Relaxed crystal structures

NaMnFeF7 (C2/c), relaxed in r2SCAN+U:
{"group": "I2/a", "cell": {"a": 10.123, "b": 7.582, "c": 7.385, "beta": 90.08}, "sites": [["Mn", "4a", 0, 0, 0], ["Fe", "4c", 0.25, 0.75, 0.25], ["Na", "4d", 0.25, 0.25, 0.25], ["F", "4e", 0.25, 0.6646, 0], ["F", "8f", 0.0923, 0.2024, 0.0366], ["F", "8f", 0.145, 0.95, 0.8153], ["F", "8f", 0.0966, 0.8928, 0.1998]]}

NaMnFeF7 (Imma), relaxed in r2SCAN+U:
{"group": "Imma", "cell": {"a": 7.376, "b": 10.454, "c": 7.482}, "sites": [["Na", "4a", 0, 0, 0], ["Mn", "4b", 0, 0, 0.5], ["Fe", "4c", 0.25, 0.25, 0.25], ["F", "4e", 0, 0.25, 0.1657], ["F", "8h", 0, 0.0628, 0.7223], ["F", "16j", 0.2018, 0.1195, 0.4261]]}

NaNiFeF7 (C2/c), relaxed in r2SCAN+U:
{"group": "I2/a", "cell": {"a": 9.912, "b": 7.443, "c": 7.296, "beta": 90.14}, "sites": [["Ni", "4a", 0, 0, 0], ["Fe", "4c", 0.25, 0.75, 0.25], ["Na", "4d", 0.25, 0.25, 0.25], ["F", "4e", 0.25, 0.6587, 0], ["F", "8f", 0.0881, 0.207, 0.0273], ["F", "8f", 0.1381, 0.9471, 0.8179], ["F", "8f", 0.0995, 0.9059, 0.1981]]}

NaMnFeF7 (Cc), relaxed in r2SCAN+U:
{"group": "Ia", "cell": {"a": 10.163, "b": 7.492, "c": 7.363, "beta": 90.97}, "sites": [["Mn", "4a", 0, 0.0014, 0], ["Fe", "4a", 0.2493, 0.7562, 0.2547], ["Na", "4a", 0.2761, 0.2963, 0.1892], ["F", "4a", 0.2512, 0.6564, 0.0046], ["F", "4a", 0.087, 0.2037, 0.0536], ["F", "4a", 0.9086, 0.7969, 0.9464], ["F", "4a", 0.1506, 0.9519, 0.8225], ["F", "4a", 0.8479, 0.0424, 0.178], ["F", "4a", 0.0891, 0.8807, 0.1984], ["F", "4a", 0.9049, 0.1127, 0.7997]]}

NaMnFeF7 (C2/c), relaxed in r2SCAN+U:
{"group": "I2/a", "cell": {"a": 10.026, "b": 7.901, "c": 7.315, "beta": 90.3}, "sites": [["Fe", "4a", 0, 0, 0], ["Mn", "4c", 0.25, 0.75, 0.25], ["Na", "4d", 0.25, 0.25, 0.25], ["F", "4e", 0.25, 0.6685, 0], ["F", "8f", 0.1025, 0.1996, 0.0185], ["F", "8f", 0.121, 0.9339, 0.809], ["F", "8f", 0.1158, 0.8997, 0.1969]]}
